Relaxed structures: amorphous Fe52Co24Zr19B5

A learned potential made each cell by melting and quenching, and DFT then relaxed it at 0 K.

A cell of the glass, with its volume free (B5Co23Fe51Zr19), relaxed in r2SCAN:
98
Lattice="10.9636 0 0 0 10.9636 0 0 0 10.9636" pbc="T T T"
Co 6.078 7.086 0.028
Fe 9.808 2.015 0.476
Fe 3.128 7.501 0.456
Zr 8.446 8.537 0.716
Fe 0.885 5.755 0.772
Fe 5.696 4.588 0.867
Co 2.481 9.698 0.853
Fe 9.852 4.406 1.072
Fe 1.195 3.183 1.422
Zr 0.21 10.814 1.413
B 5.181 2.637 1.536
Co 3.004 5.399 1.573
Fe 7.619 5.848 1.574
Zr 3.406 0.974 1.672
Fe 6.263 0.575 1.854
Zr 7.643 2.972 1.851
Co 10.034 6.738 1.937
Co 8.712 0.259 2.011
Co 6.356 9.253 2.213
Zr 5.02 6.993 2.34
Fe 3.628 3.488 2.749
Zr 1.667 7.742 2.738
Fe 10.206 8.937 2.937
Fe 3.931 9.603 2.99
Fe 0.698 5.06 3.196
Co 1.785 2.05 3.427
Zr 10.245 2.488 3.366
Fe 9.062 5.024 3.36
Co 5.69 2.285 3.499
Fe 6.457 4.834 3.519
Fe 7.661 7.213 3.486
Co 1.82 10.7 3.509
Fe 8.044 9.651 3.742
Fe 3.416 5.585 3.946
Co 7.85 1.155 4.066
Co 5.766 0.022 4.158
Co 5.707 8.743 4.492
Fe 10.14 10.859 4.474
Fe 3.726 1.3 4.684
Fe 7.966 3.4 4.849
Zr 10.038 7.2 4.845
Co 3.536 7.718 4.849
Fe 4.778 3.826 4.897
Fe 2.071 3.893 4.871
Co 5.713 6.428 5.027
Fe 10.523 4.44 5.347
Fe 1.584 6.382 5.364
Zr 1.13 9.263 5.502
Co 8.062 5.658 5.572
Co 3.69 9.988 5.642
B 6.358 4.624 5.839
Fe 7.506 8.056 5.85
Co 8.129 10.508 5.906
Zr 1.083 1.72 6.13
Fe 9.299 1.694 6.082
Zr 6.27 2.01 6.42
Fe 3.405 2.953 6.581
Fe 5.895 10.302 6.557
Co 5.096 8.015 6.721
Zr 4.02 5.399 6.889
Fe 1.197 4.795 7.111
Fe 9.428 8.93 7.134
Fe 2.779 7.848 7.232
Fe 3.731 0.809 7.339
Fe 6.573 6.342 7.428
Fe 10.69 10.842 7.374
Fe 9.231 6.563 7.519
Co 7.123 4.195 7.702
Co 2.057 10.15 7.689
Zr 9.723 3.803 7.811
Fe 8.254 0.449 8.052
Fe 0.458 8.204 8.244
Fe 4.365 9.588 8.247
B 1.447 0.945 8.536
Fe 4.775 2.756 8.545
Fe 1.981 2.94 8.492
Zr 7.17 8.777 8.668
Fe 5.875 0.44 8.819
Fe 4.66 7.251 9.111
Fe 10.325 1.397 9.186
B 9.49 7.882 9.299
Fe 5.484 4.914 9.383
Zr 2.147 5.988 9.362
Fe 10.547 6.09 9.635
Fe 2.63 8.722 9.557
Fe 9.648 9.924 9.57
Fe 3.359 0.607 9.703
Zr 7.524 2.596 9.659
Fe 0.959 10.343 9.779
Zr 8.061 5.79 9.917
Fe 0.285 3.788 10.115
Co 1.355 1.621 10.578
Co 7.849 0.168 10.757
Co 5.454 1.61 10.798
Zr 3.454 3.447 10.764
B 4.343 5.892 10.901
Fe 0.374 8.146 10.927
Zr 5.074 9.619 10.958

A cell of the glass, with its volume free (B5Co25Fe53Zr19), relaxed in r2SCAN:
102
Lattice="11.0964 0 0 0 11.0964 0 0 0 11.0964" pbc="T T T"
Fe 6.521 2.503 0.165
Co 8.917 1.905 0.262
B 9.229 7.507 0.543
Fe 1.609 10.358 0.461
Fe 7.57 8.738 0.687
Co 10.782 8.682 0.868
Fe 9.818 10.835 0.895
Fe 3.118 1.552 1.023
Zr 4.747 9.687 0.972
Fe 8.195 6.096 1.464
Fe 10.732 6.432 1.529
Fe 5.891 6.868 1.465
Zr 2.265 7.872 1.641
Fe 7.434 10.972 1.616
Co 1.797 3.255 1.689
Zr 10.253 3.863 1.661
Zr 4.194 4.416 1.895
Fe 0.532 1.157 2.226
Fe 1.696 5.432 2.423
Zr 7.237 3.913 2.46
Fe 2.86 10.894 2.616
Co 8.613 1.606 2.701
Fe 0.574 9.821 2.659
Co 6.477 8.735 2.776
Zr 5.385 1.297 2.867
Zr 9.023 8.363 3.149
Fe 2.919 2.143 3.456
Co 0.436 7.53 3.458
Co 9.813 10.842 3.541
Co 9.097 5.756 3.729
Co 6.811 6.42 3.713
Fe 4.799 9.876 3.859
Fe 0.758 3.025 3.961
Co 7.307 10.582 3.978
B 10.421 1.584 4.127
Zr 4.354 7.06 4.069
Fe 0.167 5.292 4.195
Fe 2.726 4.435 4.332
Co 2.416 9.286 4.256
Co 1.172 0.468 4.365
Fe 9.344 3.406 4.353
Co 5.218 4.473 4.366
Co 6.836 2.448 4.762
Fe 0.044 9.272 4.973
Fe 3.515 0.391 5.128
Fe 8.621 1.097 5.128
Co 6.392 8.544 5.225
Fe 7.487 4.601 5.279
Fe 4.518 2.541 5.351
Fe 8.095 6.975 5.744
Fe 10.379 7.132 5.743
Zr 1.842 7.171 5.788
Fe 8.609 9.654 5.767
Co 2.064 2.304 5.909
Fe 10.647 0.188 5.961
Fe 4.011 9.313 6.068
Fe 10.699 2.513 6.185
Fe 0.972 4.502 6.339
Fe 9.667 4.956 6.311
Fe 5.952 5.996 6.251
Zr 6.182 0.354 6.373
Fe 1.868 10.38 6.61
Fe 8.298 2.826 6.787
Zr 3.625 4.685 6.866
Co 4.353 7.338 7.064
Fe 5.955 3.434 7.255
Co 8.959 0.562 7.49
Fe 3.659 1.716 7.51
Zr 10.655 9.187 7.755
Fe 0.646 1.099 7.93
Zr 6.913 8.178 7.888
Fe 7.705 5.104 8.017
Fe 0.559 6.169 8.115
Co 9.378 6.828 8.059
Fe 2.357 8.299 8.063
Fe 1.741 3.283 8.319
Zr 4.445 10.082 8.648
Zr 10.182 3.612 8.753
Fe 5.47 5.737 8.796
Co 2.828 6.105 8.859
Fe 5.618 1.678 8.966
Co 7.872 2.351 9.046
B 4.308 7.532 9.025
Fe 1.558 10.315 9.185
B 6.407 3.768 9.386
Co 9.962 0.363 9.515
Fe 3.07 0.915 9.69
Zr 3.954 3.515 9.955
Fe 0.675 7.84 10.017
Fe 9.152 8.73 9.954
Zr 7.36 10.869 9.957
Fe 7.716 6.732 10.208
Fe 9.963 6.015 10.328
Fe 5.791 8.066 10.313
Co 3.021 8.572 10.263
B 10.915 9.875 10.301
Zr 0.755 1.784 10.671
Fe 8.264 4.189 10.72
Zr 1.365 5.077 10.763
Fe 4.005 6.409 10.924
Co 6.095 5.108 10.998
Co 5.04 0.835 11.083

A cell of the glass, with its volume free (B5Co23Fe51Zr19), relaxed in r2SCAN:
98
Lattice="10.9696 0 0 0 10.9696 0 0 0 10.9696" pbc="T T T"
Fe 6.073 7.783 0.027
Zr 6.638 10.745 0.037
Co 1.035 0.207 0.115
Co 3.477 0.183 0.217
Fe 10.109 6.686 0.246
Fe 10.764 8.985 0.301
Zr 5.459 2.782 0.438
Co 4.682 5.131 0.558
Zr 1.878 4.641 0.653
Zr 7.57 5.53 0.697
Co 1.366 7.238 1.038
Fe 8.253 8.144 1.225
Fe 9.802 3.922 1.317
Co 4.449 9.25 1.338
Co 9.03 10.308 1.343
Fe 2.255 1.911 1.389
Fe 10.42 1.373 1.664
B 7.494 3.392 1.725
Fe 8.032 1.442 1.903
Fe 2.091 9.599 1.965
B 0.103 10.367 1.988
Zr 3.85 6.658 2.348
Co 3.769 3.531 2.488
Fe 10.801 5.877 2.475
Fe 6.108 7.963 2.465
Fe 10.315 8.447 2.622
Zr 4.149 0.534 2.741
Co 6.074 4.844 2.65
Fe 0.622 3.264 2.768
Fe 1.203 0.726 3.34
Fe 8.518 4.18 3.308
Co 1.642 7.608 3.257
Zr 7.069 10.135 3.331
Fe 9.696 10.77 3.577
Zr 6.392 2.468 3.732
Zr 8.276 6.842 3.668
Fe 9.691 2.151 3.922
Zr 1.975 5.075 4.241
Fe 5.53 6.562 4.398
Fe 0.757 9.503 4.424
Fe 4.608 4.467 4.555
Fe 10.407 4.565 4.578
Co 10.748 6.999 4.651
B 6.518 8.261 4.707
Zr 4.008 8.888 4.655
Fe 3.61 2.425 4.788
Co 1.206 2.507 4.928
Co 2.733 0.34 5.173
Fe 7.015 4.87 5.167
Fe 5.278 0.484 5.341
Fe 9.032 9.089 5.287
Co 1.898 7.55 5.55
Fe 7.908 0.714 5.611
Fe 8.579 3.21 5.79
Zr 10.657 0.55 6.043
Fe 3.6 6.16 6.059
Co 6.766 9.63 6.179
Fe 6.323 2.552 6.38
Fe 2.592 3.841 6.591
Zr 9.238 6.001 6.554
Co 10.95 8.327 6.597
Fe 1.901 9.848 6.611
Fe 10.965 3.447 6.723
Co 5 4.389 6.847
Zr 6.08 7.109 6.908
Co 1.899 1.55 7.221
Fe 1.086 5.821 7.227
Fe 4.147 1.851 7.258
Fe 4.43 10.17 7.257
Co 8.549 8.359 7.525
Fe 7.302 4.562 7.626
Fe 6.408 0.498 7.759
Co 8.581 10.563 7.931
Zr 2.864 7.921 8.085
Zr 8.526 2.127 8.225
Co 6.466 9.154 8.686
Fe 0.213 1.492 8.775
Co 5.884 2.845 8.754
Co 1.317 3.682 8.771
Fe 10.353 7.306 8.785
Zr 0.072 9.783 8.758
Fe 2.566 10.855 8.836
Zr 3.567 4.78 8.924
Fe 7.916 6.752 9.177
B 5.18 7.435 9.183
Co 4.799 0.835 9.375
Zr 9.96 4.669 9.382
Fe 5.926 5.482 9.457
B 7.411 4.012 9.614
Fe 1.341 6.488 9.733
Fe 2.658 2.124 9.909
Fe 4.447 9.358 9.856
Fe 8.568 8.991 9.962
Fe 9.503 0.471 10.382
Fe 3.694 7.03 10.617
Fe 2.186 8.968 10.577
Fe 0.253 2.607 10.797
Fe 8.422 2.662 10.893

A cell of the glass, with its volume free (B5Co25Fe53Zr19), relaxed in r2SCAN:
102
Lattice="11.0703 0 0 0 11.0703 0 0 0 11.0703" pbc="T T T"
Fe 10.799 4.888 0.002
Fe 7.285 2.985 0.054
Zr 8.034 7.694 0.384
Co 10.241 9.138 0.401
Fe 8.454 4.99 0.818
Zr 1.804 10.298 0.896
Fe 3.431 3.578 1.028
B 1.738 4.806 1.042
Zr 1.166 7.204 1.021
Co 6.13 9.308 1.125
Fe 0.904 2.806 1.152
Co 5.6 4.423 1.249
Zr 5.318 1.511 1.349
Fe 3.85 8.131 1.27
Fe 10.547 0.643 1.359
Co 5.723 6.734 1.542
Fe 8.138 1.325 1.708
Fe 9.486 3.099 1.939
Fe 3.562 5.715 2.324
Fe 8.815 9.965 2.342
Fe 2.697 1.58 2.447
Co 0.124 9.268 2.499
Co 7.232 3.613 2.617
Zr 10.839 5.12 2.701
Fe 9.549 7.572 2.653
Co 4.269 9.951 2.753
Fe 6.617 10.841 2.83
Co 8.014 5.826 3.041
Fe 2.125 3.932 3.125
Co 2.282 8.416 3.065
Fe 0.285 2.343 3.44
Co 4.503 3.316 3.38
B 0.451 7.473 3.544
Fe 5.717 5.663 3.596
Co 10.451 0.059 3.721
Zr 6.81 8.338 3.761
Fe 8.593 1.266 4
Fe 6.372 2 3.997
Co 4.312 0.782 4.074
Co 1.869 6.103 4.075
Fe 4.033 7.408 4.126
Zr 1.896 10.645 4.345
Fe 10.386 8.953 4.661
Zr 8.807 3.894 4.842
Co 10.084 6.55 4.832
Fe 2.524 2.337 4.897
Co 3.642 4.763 5.009
Fe 6.118 4.14 5.221
Fe 6.407 10.993 5.209
Co 7.57 6.318 5.512
Fe 1.475 7.936 5.485
Fe 4.349 9.584 5.465
Zr 0.699 4.523 5.744
Fe 8.694 10.537 5.686
Zr 10.815 1.563 5.862
Fe 5.324 6.634 6.126
B 3.535 7.874 6.137
Co 7.85 1.899 6.251
Fe 9.008 8.068 6.381
Zr 5.076 2.001 6.511
Fe 6.594 8.971 6.484
Fe 2.524 0.521 6.736
Fe 9.348 5.575 7.047
Co 4.517 4.466 7.1
Fe 2.504 3.13 7.209
Zr 0.037 9.968 7.191
Fe 7.025 4.455 7.378
Co 9.508 3.191 7.53
Fe 11.056 7.208 7.503
Fe 2.508 9.136 7.484
Fe 6.996 0.19 7.634
Zr 2.594 6.192 7.568
B 8.315 9.629 7.576
Co 4.712 10.627 7.58
Fe 4.707 8.283 7.979
Fe 9.281 0.659 8.081
Zr 7.385 7.067 8.311
Fe 0.671 1.622 8.35
Fe 11.055 4.647 8.445
Co 3.47 1.476 8.655
Fe 7.525 2.389 8.66
Co 4.914 6.034 8.791
Fe 6.715 9.438 9.111
Fe 9.37 8.992 9.202
Fe 2.025 10.801 9.198
Co 5.758 1.088 9.447
Fe 8.596 4.734 9.375
Fe 0.683 8.612 9.547
Zr 4.989 3.475 9.598
Co 10 6.715 9.708
Zr 1.931 3.653 9.831
Co 1.304 6.236 9.752
Fe 2.973 8.066 9.884
Fe 10.727 10.896 9.955
Zr 9.895 2.469 10.262
Fe 6.509 5.484 10.446
Fe 5.442 7.716 10.389
Zr 4.443 10.226 10.392
B 0.974 1.275 10.609
Zr 7.894 10.975 10.764
Fe 3.024 1.493 10.944
Fe 3.624 5.832 10.879
